Relaxed structures from a DFT study of (CH3)3CNH2 adsorbed on Ru(0001) precovered with 2.5 acac per nm²

They can include metastable forms and reference structures, such as a clean host or a free molecule. Learned potentials proposed many of the starting structures, and made any amorphous part.

A slab (C24H39NO8Ru100), relaxed in rev-vdW-DF2 with the first 50 atoms held:
172
Lattice="13.5531 0 0 -6.7765 11.7373 0 0 0 25" pbc="T T F"
Ru 0 1.565 6
Ru 2.711 1.565 6
Ru 5.421 1.565 6
Ru 8.132 1.565 6
Ru 10.842 1.565 6
Ru -1.355 3.912 6
Ru 1.355 3.912 6
Ru 4.066 3.912 6
Ru 6.777 3.912 6
Ru 9.487 3.912 6
Ru -2.711 6.26 6
Ru 0 6.26 6
Ru 2.711 6.26 6
Ru 5.421 6.26 6
Ru 8.132 6.26 6
Ru -4.066 8.607 6
Ru -1.355 8.607 6
Ru 1.355 8.607 6
Ru 4.066 8.607 6
Ru 6.776 8.607 6
Ru -5.421 10.955 6
Ru -2.711 10.955 6
Ru 0 10.955 6
Ru 2.711 10.955 6
Ru 5.421 10.955 6
Ru 1.355 0.782 8.138
Ru 4.066 0.782 8.138
Ru 6.777 0.782 8.138
Ru 9.487 0.782 8.138
Ru 12.198 0.782 8.138
Ru 0 3.13 8.138
Ru 2.711 3.13 8.138
Ru 5.421 3.13 8.138
Ru 8.132 3.13 8.138
Ru 10.843 3.13 8.138
Ru -1.355 5.477 8.138
Ru 1.355 5.477 8.138
Ru 4.066 5.477 8.138
Ru 6.777 5.477 8.138
Ru 9.487 5.477 8.138
Ru -2.711 7.825 8.138
Ru 0 7.825 8.138
Ru 2.711 7.825 8.138
Ru 5.421 7.825 8.138
Ru 8.132 7.825 8.138
Ru -4.066 10.172 8.138
Ru -1.355 10.172 8.138
Ru 1.355 10.172 8.138
Ru 4.066 10.172 8.138
Ru 6.777 10.172 8.138
Ru -1.364 3.907 10.247
Ru 1.371 3.922 10.246
Ru -5.402 10.955 10.228
Ru 0.011 1.563 10.266
Ru 2.726 1.569 10.282
Ru 5.409 1.563 10.302
Ru 8.136 1.558 10.271
Ru 10.855 1.567 10.28
Ru 4.071 3.908 10.271
Ru 6.781 3.903 10.294
Ru 9.479 3.911 10.283
Ru -2.7 6.264 10.277
Ru 0.023 6.266 10.267
Ru 2.727 6.279 10.267
Ru 5.427 6.253 10.267
Ru 8.138 6.261 10.293
Ru -4.065 8.602 10.287
Ru -1.352 8.597 10.276
Ru 1.36 8.608 10.277
Ru 4.052 8.626 10.267
Ru 6.786 8.634 10.255
Ru -0.014 10.947 10.277
Ru -2.71 10.952 10.306
Ru 2.719 10.954 10.28
Ru 5.422 10.952 10.282
Ru 1.379 0.799 12.296
Ru 6.777 0.753 12.325
Ru 0.039 3.127 12.326
Ru 2.701 3.105 12.301
Ru -1.325 5.471 12.338
Ru 1.417 5.466 12.326
Ru 4.093 5.49 12.291
Ru -2.713 7.824 12.324
Ru 5.423 7.833 12.3
Ru -4.091 10.144 12.347
Ru -1.381 10.131 12.321
Ru 1.362 10.176 12.323
Ru 4.071 10.204 12.31
Ru 4.039 0.752 12.441
Ru 9.507 0.755 12.354
Ru 12.209 0.826 12.355
Ru 8.113 3.115 12.394
Ru 10.827 3.124 12.405
Ru 5.39 3.16 12.377
Ru 9.553 5.448 12.353
Ru 6.793 5.487 12.362
Ru 0.005 7.811 12.357
Ru 8.152 7.777 12.408
Ru 2.759 7.865 12.442
Ru 6.767 10.248 12.413
O 11.894 2.054 14.113
O 10.416 4.51 14.125
C 6.742 8.18 14.1
H 5.625 7.838 14.159
O -5.58 10.293 14.216
H 9.883 0.392 14.27
O 7.015 0.91 14.373
C 8.064 1.742 14.389
C -0.553 2.848 14.372
C -1.916 5.095 14.41
O 2.031 5.286 14.386
O 7.048 5.854 14.402
O 0.398 7.791 14.378
C 1.615 8.329 14.417
C 6.83 9.619 14.445
H 1.065 10.486 14.409
C 7.864 3.175 14.547
O 5.485 3.381 14.537
C -0.737 4.278 14.483
C 7.518 7.076 14.62
C 2.817 7.535 14.635
N 4.245 0.833 14.716
H 5.219 1.172 14.662
H -2.951 9.772 14.782
H -1.227 10.252 14.825
H 0.744 1.213 14.916
C 9.338 1.153 14.927
H 0.117 4.794 14.92
C 2.805 6.135 14.94
H -2.658 7.057 14.915
H 3.679 1.654 14.959
H 8.715 3.693 15.002
C 1.65 9.725 14.993
C 6.575 3.504 15.145
H 3.624 8.08 15.132
H 2.671 10.094 15.137
H 10.077 1.913 15.19
C 0.453 2.206 15.296
C -1.992 6.283 15.332
H 1.355 2.831 15.377
C -2.166 10.216 15.414
H 5.853 11.279 15.42
H -1.003 6.729 15.479
H 4.931 9.753 15.464
C 5.94 10.189 15.521
H 9.071 0.537 15.804
H 4.765 5.898 15.764
C 8.373 7.261 15.842
H -4.604 8.195 15.799
H -4.717 11.325 15.772
C -2.563 11.609 15.886
C 3.723 5.641 16.019
H 9.053 6.413 15.965
H 1.119 9.7 15.966
H 3.64 4.552 16.108
H 0.018 2.073 16.307
H -2.4 5.964 16.311
H -1.985 9.542 16.267
H 6.244 0.358 16.546
H 6.359 9.955 16.519
C -3.956 11.604 16.509
C 6.585 3.807 16.619
H 7.712 7.308 16.729
H 7.212 4.691 16.804
C 5.219 0.366 16.942
H 2.577 0.858 16.926
H 5.577 3.973 17.012
H 3.481 6.123 16.981
H 7.05 2.962 17.153
H 4.971 1.391 17.261
H -3.989 10.878 17.337
H -1.6 11.454 17.83

A slab (C24H39NO8Ru100), relaxed in rev-vdW-DF2 with the first 50 atoms held:
172
Lattice="13.5531 0 0 -6.7765 11.7373 0 0 0 25" pbc="T T F"
Ru 0 1.565 6
Ru 2.711 1.565 6
Ru 5.421 1.565 6
Ru 8.132 1.565 6
Ru 10.842 1.565 6
Ru -1.355 3.912 6
Ru 1.355 3.912 6
Ru 4.066 3.912 6
Ru 6.777 3.912 6
Ru 9.487 3.912 6
Ru -2.711 6.26 6
Ru 0 6.26 6
Ru 2.711 6.26 6
Ru 5.421 6.26 6
Ru 8.132 6.26 6
Ru -4.066 8.607 6
Ru -1.355 8.607 6
Ru 1.355 8.607 6
Ru 4.066 8.607 6
Ru 6.776 8.607 6
Ru -5.421 10.955 6
Ru -2.711 10.955 6
Ru 0 10.955 6
Ru 2.711 10.955 6
Ru 5.421 10.955 6
Ru 1.355 0.782 8.138
Ru 4.066 0.782 8.138
Ru 6.777 0.782 8.138
Ru 9.487 0.782 8.138
Ru 12.198 0.782 8.138
Ru 0 3.13 8.138
Ru 2.711 3.13 8.138
Ru 5.421 3.13 8.138
Ru 8.132 3.13 8.138
Ru 10.843 3.13 8.138
Ru -1.355 5.477 8.138
Ru 1.355 5.477 8.138
Ru 4.066 5.477 8.138
Ru 6.777 5.477 8.138
Ru 9.487 5.477 8.138
Ru -2.711 7.825 8.138
Ru 0 7.825 8.138
Ru 2.711 7.825 8.138
Ru 5.421 7.825 8.138
Ru 8.132 7.825 8.138
Ru -4.066 10.172 8.138
Ru -1.355 10.172 8.138
Ru 1.355 10.172 8.138
Ru 4.066 10.172 8.138
Ru 6.777 10.172 8.138
Ru 8.118 1.565 10.248
Ru 2.705 10.946 10.246
Ru 0.009 1.57 10.281
Ru 2.715 1.559 10.303
Ru 5.413 1.562 10.281
Ru 10.85 1.577 10.251
Ru -1.359 3.92 10.291
Ru 1.357 3.913 10.278
Ru 4.072 3.909 10.281
Ru 6.762 3.911 10.276
Ru 9.498 3.916 10.263
Ru 2.728 6.248 10.271
Ru -2.709 6.264 10.272
Ru -0.006 6.255 10.271
Ru 5.428 6.268 10.295
Ru 8.128 6.26 10.271
Ru -4.063 8.603 10.281
Ru -1.348 8.604 10.293
Ru 1.348 8.624 10.277
Ru 4.071 8.611 10.295
Ru 6.782 8.604 10.28
Ru 5.421 10.942 10.265
Ru -5.408 10.966 10.272
Ru -2.705 10.961 10.284
Ru 0.007 10.952 10.261
Ru 6.771 0.796 12.307
Ru 9.476 0.836 12.334
Ru 12.19 0.753 12.305
Ru 2.738 3.145 12.332
Ru 5.433 3.087 12.318
Ru 8.094 3.115 12.292
Ru 6.784 5.436 12.343
Ru 1.362 5.502 12.297
Ru 9.509 5.486 12.305
Ru -2.686 7.85 12.329
Ru 2.698 7.812 12.3
Ru -4.029 10.141 12.305
Ru -1.341 10.147 12.326
Ru 6.788 10.189 12.317
Ru 4.1 0.743 12.435
Ru 1.327 0.791 12.375
Ru -0.014 3.118 12.402
Ru 10.783 3.124 12.369
Ru -1.365 5.473 12.403
Ru 4.065 5.486 12.368
Ru 0.014 7.826 12.35
Ru 5.472 7.841 12.378
Ru 1.37 10.197 12.413
Ru 4.044 10.167 12.361
Ru 8.195 7.824 12.456
O 1.385 7.03 13.998
C 10.53 0.245 14.163
H 11.639 0.404 14.327
O 10.385 2.656 14.349
O 1.14 1.178 14.446
C 9.747 1.461 14.43
H 3.052 3.207 14.394
O 7.192 5.189 14.42
O 3.983 5.676 14.42
O 5.965 7.84 14.373
C 7.245 8.23 14.43
O 1.991 10.302 14.353
C 3.326 10.577 14.439
C 0.941 2.508 14.465
C -0.393 3.033 14.515
O -1.175 5.307 14.532
N 3.774 0.354 14.629
C 8.347 7.277 14.614
H 6.913 10.411 14.555
H -3.2 11.08 14.553
H 2.835 0.782 14.77
H -1.153 2.28 14.757
H 5.769 2.12 14.946
C 8.139 5.884 14.919
H -0.481 11.223 14.919
C 2.086 3.337 14.963
H 1.84 4.404 14.994
H -4.311 7.705 15.073
C 7.462 9.588 15.074
H -5.028 9.864 15.101
C -0.774 4.306 15.167
H 7.941 2.263 15.264
C 1.482 7.152 15.31
H 8.117 0.486 15.45
C 8.646 1.443 15.453
H 9.49 4.327 15.509
H 4.013 8.817 15.514
C 3.738 6.024 15.608
H -0.594 7.587 15.553
H 0.507 8.983 15.631
C 3.976 9.906 15.626
H -1.572 10.167 15.845
H 4.997 10.274 15.78
C -1.094 11.162 15.834
C 4.62 0.517 15.861
C 5.244 1.909 15.894
C 0.377 7.933 15.942
H 4.487 2.689 16.044
H 2.349 3.004 15.987
C 9.003 5.214 15.951
C 2.544 6.664 16.055
H 7.063 9.566 16.106
H 5.459 4.933 16.286
H 9.765 5.892 16.355
H 9.095 1.602 16.454
H 3.379 10.153 16.526
C 4.812 5.747 16.636
H 5.969 1.979 16.72
C -0.789 4.357 16.667
H 5.439 6.65 16.73
H -0.431 11.235 16.708
H 8.356 4.857 16.771
H -1.508 3.607 17.038
H -1.077 5.353 17.026
H 0.398 7.873 17.039
C 3.713 0.314 17.086
H 2.897 1.052 17.106
H 0.198 4.083 17.073
H 2.491 6.862 17.127
H -3.515 11.046 17.076
H 4.387 5.515 17.622
H 4.295 0.418 18.014

A slab (C24H39NO8Ru100), relaxed in rev-vdW-DF2 with the first 50 atoms held:
172
Lattice="13.5531 0 0 -6.7765 11.7373 0 0 0 25" pbc="T T F"
Ru 0 1.565 6
Ru 2.711 1.565 6
Ru 5.421 1.565 6
Ru 8.132 1.565 6
Ru 10.842 1.565 6
Ru -1.355 3.912 6
Ru 1.355 3.912 6
Ru 4.066 3.912 6
Ru 6.777 3.912 6
Ru 9.487 3.912 6
Ru -2.711 6.26 6
Ru 0 6.26 6
Ru 2.711 6.26 6
Ru 5.421 6.26 6
Ru 8.132 6.26 6
Ru -4.066 8.607 6
Ru -1.355 8.607 6
Ru 1.355 8.607 6
Ru 4.066 8.607 6
Ru 6.776 8.607 6
Ru -5.421 10.955 6
Ru -2.711 10.955 6
Ru 0 10.955 6
Ru 2.711 10.955 6
Ru 5.421 10.955 6
Ru 1.355 0.782 8.138
Ru 4.066 0.782 8.138
Ru 6.777 0.782 8.138
Ru 9.487 0.782 8.138
Ru 12.198 0.782 8.138
Ru 0 3.13 8.138
Ru 2.711 3.13 8.138
Ru 5.421 3.13 8.138
Ru 8.132 3.13 8.138
Ru 10.843 3.13 8.138
Ru -1.355 5.477 8.138
Ru 1.355 5.477 8.138
Ru 4.066 5.477 8.138
Ru 6.777 5.477 8.138
Ru 9.487 5.477 8.138
Ru -2.711 7.825 8.138
Ru 0 7.825 8.138
Ru 2.711 7.825 8.138
Ru 5.421 7.825 8.138
Ru 8.132 7.825 8.138
Ru -4.066 10.172 8.138
Ru -1.355 10.172 8.138
Ru 1.355 10.172 8.138
Ru 4.066 10.172 8.138
Ru 6.777 10.172 8.138
Ru 1.363 3.924 10.245
Ru 0.007 1.566 10.27
Ru 2.717 1.569 10.284
Ru 5.417 1.554 10.318
Ru 8.142 1.576 10.276
Ru 10.852 1.557 10.28
Ru -1.365 3.908 10.258
Ru 4.076 3.916 10.267
Ru 6.763 3.919 10.279
Ru 9.487 3.91 10.276
Ru -2.693 6.253 10.272
Ru 0.009 6.266 10.258
Ru 2.72 6.265 10.278
Ru 5.424 6.268 10.257
Ru 8.138 6.253 10.292
Ru -4.067 8.604 10.271
Ru -1.348 8.599 10.262
Ru 1.362 8.614 10.273
Ru 4.071 8.619 10.27
Ru 6.787 8.614 10.264
Ru -2.708 10.945 10.275
Ru -0.003 10.942 10.27
Ru 5.432 10.949 10.299
Ru -5.421 10.95 10.266
Ru 2.713 10.954 10.285
Ru 6.801 0.728 12.324
Ru 1.36 0.781 12.3
Ru 9.433 0.783 12.328
Ru 12.202 0.852 12.346
Ru 0.03 3.137 12.346
Ru 2.73 3.131 12.339
Ru 8.053 3.134 12.334
Ru 1.362 5.503 12.3
Ru 9.529 5.458 12.347
Ru -2.697 7.838 12.313
Ru 0.003 7.795 12.317
Ru 2.712 7.792 12.313
Ru 8.19 7.801 12.331
Ru 5.433 7.864 12.346
Ru -4.049 10.14 12.304
Ru -1.387 10.122 12.32
Ru 1.344 10.113 12.347
Ru 4.05 0.705 12.403
Ru 5.401 3.066 12.434
Ru 10.776 3.098 12.426
Ru -1.327 5.485 12.397
Ru 4.051 5.513 12.39
Ru 6.782 5.497 12.388
Ru 4.056 10.187 12.358
Ru 6.822 10.218 12.485
O 8.293 0.596 14.139
O 11.823 2.068 14.141
O 3.928 3.307 14.102
O 6.768 3.275 14.074
O 10.328 4.47 14.115
C -0.622 2.878 14.38
C 6.667 4.635 14.386
C 4.034 4.672 14.363
C -2.032 5.1 14.417
C 5.352 5.259 14.425
O 5.737 8.164 14.359
C 6.738 9.055 14.402
O 1.259 9.473 14.376
C -0.822 4.32 14.483
O 4.082 10.449 14.465
H 2.69 0.152 14.562
N 3.59 0.651 14.615
H 8.41 7.637 14.574
C 6.453 10.486 14.613
H -1.081 10.633 14.747
H 3.378 1.653 14.752
H 5.374 6.245 14.894
H 0.646 1.267 15.031
H 0.003 4.843 14.972
H 1.996 4.973 15.004
H -2.92 6.991 14.96
C 7.997 8.544 15.075
H -4.764 9.304 15.102
C 5.122 10.767 15.101
H -2.582 9.811 15.249
H -6.312 10.996 15.174
H 6.027 1.415 15.338
H 8.622 4.774 15.326
C 8.528 0.518 15.416
C 0.365 2.279 15.359
H 1.278 2.885 15.419
C 3.017 5.183 15.357
C -2.178 6.277 15.354
H 9.854 2.185 15.532
C 7.576 5.029 15.529
H 3.12 6.269 15.481
H -1.223 6.809 15.468
C 1.403 9.782 15.601
C -1.828 10.55 15.56
H 7.491 6.101 15.732
C 4.318 0.171 15.839
H 8.189 2.524 16.002
C 8.991 1.775 16.082
H 7.742 8.235 16.108
C 1.572 11.08 16.135
C 5.367 1.221 16.193
H 0.858 7.783 16.175
H 3.163 4.691 16.339
H -2.521 5.929 16.348
H 11.559 0.704 16.362
H -0.083 2.209 16.369
H 7.243 4.494 16.44
H 4.886 2.176 16.459
H -1.314 10.171 16.457
C 4.969 11.361 16.473
H 2.514 8.261 16.606
C 1.469 8.613 16.555
H -4.252 11.033 16.744
C 3.294 0.05 16.979
H 5.972 0.881 17.046
H 4.099 10.92 16.975
H 9.25 1.621 17.138
H 5.874 11.223 17.077
H 2.792 1.014 17.16
H 1.706 11.141 17.217
H 1.151 8.885 17.571
H -2.984 11.48 17.911
